Relaxed surfaces of Tb5ZrN6 (C2/m)

Miller indices refer to the conventional cell with roughly a = 5.9 Å, b = 10.3 Å, c = 5.9 Å, beta = 109.5°. A slab's termination, or an adsorbate's site, needn't be the most stable one. Unless it was free, the lattice is the bulk crystal's, which may come from another functional.

A (10-1) slab (30 N, 25 Tb and 5 Zr atoms), relaxed in r2SCAN:
60
Lattice="6.8654 0 0 0 10.3015 0 0 0 25.2863" pbc="T T F"
N 3.462 0 7.83
Tb 1.711 1.747 7.827
Tb 5.145 1.706 7.84
Tb 5.144 5.151 7.84
Tb 1.711 8.554 7.827
Tb 5.145 8.596 7.84
N 0.086 3.531 7.856
N 3.344 3.521 7.87
N 0.086 6.77 7.856
N 3.344 6.781 7.87
N 6.836 0 7.971
Zr 1.709 5.151 8.009
N 1.721 5.151 10.108
Zr 0.007 0 10.188
Tb 3.421 0 10.216
N 1.645 1.644 10.168
N 5.202 1.658 10.151
Tb 3.443 3.42 10.239
Tb 6.844 3.419 10.239
Tb 3.443 6.882 10.239
Tb 6.844 6.882 10.239
N 5.202 8.644 10.151
N 1.645 8.657 10.168
N 5.131 5.151 10.266
N 0.005 0 12.536
Tb 1.709 1.706 12.643
Tb 5.141 1.703 12.643
N 3.494 3.512 12.64
N 6.788 3.512 12.647
Tb 1.709 5.151 12.643
Zr 5.141 5.151 12.643
N 3.494 6.789 12.64
N 6.788 6.789 12.647
Tb 1.709 8.595 12.643
Tb 5.141 8.598 12.643
N 3.412 0 12.75
Tb 3.438 3.419 15.048
Tb 6.839 3.42 15.048
N 5.152 5.151 15.021
Tb 3.438 6.882 15.048
Tb 6.839 6.882 15.048
Zr 3.411 0 15.098
Tb 6.861 0 15.07
N 1.773 1.644 15.118
N 5.081 1.658 15.135
N 5.081 8.644 15.135
N 1.773 8.657 15.118
N 1.696 5.151 15.179
N 3.446 0 17.316
Zr 1.709 5.151 17.278
Tb 5.138 1.706 17.446
N 0.073 3.521 17.417
N 3.331 3.531 17.431
Tb 5.139 5.151 17.447
N 0.073 6.781 17.417
N 3.331 6.77 17.431
Tb 5.138 8.596 17.446
N 6.82 0 17.456
Tb 1.706 1.747 17.459
Tb 1.706 8.554 17.459

A (131) slab (30 N, 25 Tb and 5 Zr atoms), relaxed in r2SCAN:
60
Lattice="7.6753 0 0 -3.0644 9.2144 0 0 0 25.2962" pbc="T T F"
Tb 2.301 0.736 7.829
Tb -0.763 2.301 7.84
N 1.517 3.073 7.83
Tb 3.846 3.863 7.828
Tb 0.731 5.381 7.846
Tb 2.359 8.427 7.84
N -1.555 4.72 7.859
N 3.21 6.188 7.869
N -0.125 7.622 7.856
N 4.642 9.099 7.878
N 4.623 1.523 7.976
Zr -2.287 6.903 8.018
N -2.294 6.908 10.114
N 2.399 0.793 10.173
Zr 4.603 1.529 10.183
N 6.827 2.263 10.151
Tb 1.548 3.065 10.213
N 3.865 3.745 10.169
Tb -1.521 4.58 10.248
Tb 3.06 6.127 10.244
Tb 0.033 7.681 10.243
N 2.296 8.523 10.166
Tb 0 0.012 10.251
N 0.782 5.369 10.251
N 4.606 1.53 12.543
Tb 2.31 0.76 12.648
N 1.521 3.162 12.64
Tb 3.842 3.828 12.627
Zr 0.778 5.368 12.648
N 2.983 6.098 12.644
Tb 2.317 8.442 12.646
Tb -0.762 2.293 12.65
N -1.428 4.637 12.652
Tb -2.287 6.907 12.669
N 0.034 7.573 12.656
N -3.05 9.205 12.754
Tb 4.62 1.509 15.045
N 0.773 5.366 15.046
Tb 3.076 6.155 15.048
N 2.221 0.728 15.124
N 6.934 2.212 15.131
Tb 1.522 3.054 15.053
Tb -1.505 4.608 15.052
N -2.309 6.99 15.128
Tb 0.007 7.671 15.083
N 2.404 8.472 15.145
Zr -3.048 9.206 15.113
N 3.849 3.827 15.182
Zr 3.843 3.833 17.278
N 4.607 9.212 17.32
N 4.589 1.636 17.418
N 1.68 3.113 17.441
N 6.02 4.547 17.428
N 3.11 6.015 17.437
Tb 2.318 0.785 17.467
Tb 6.872 2.309 17.457
Tb 0.824 5.354 17.45
Tb 5.384 6.872 17.468
N 0.038 7.662 17.466
Tb 2.318 8.434 17.456
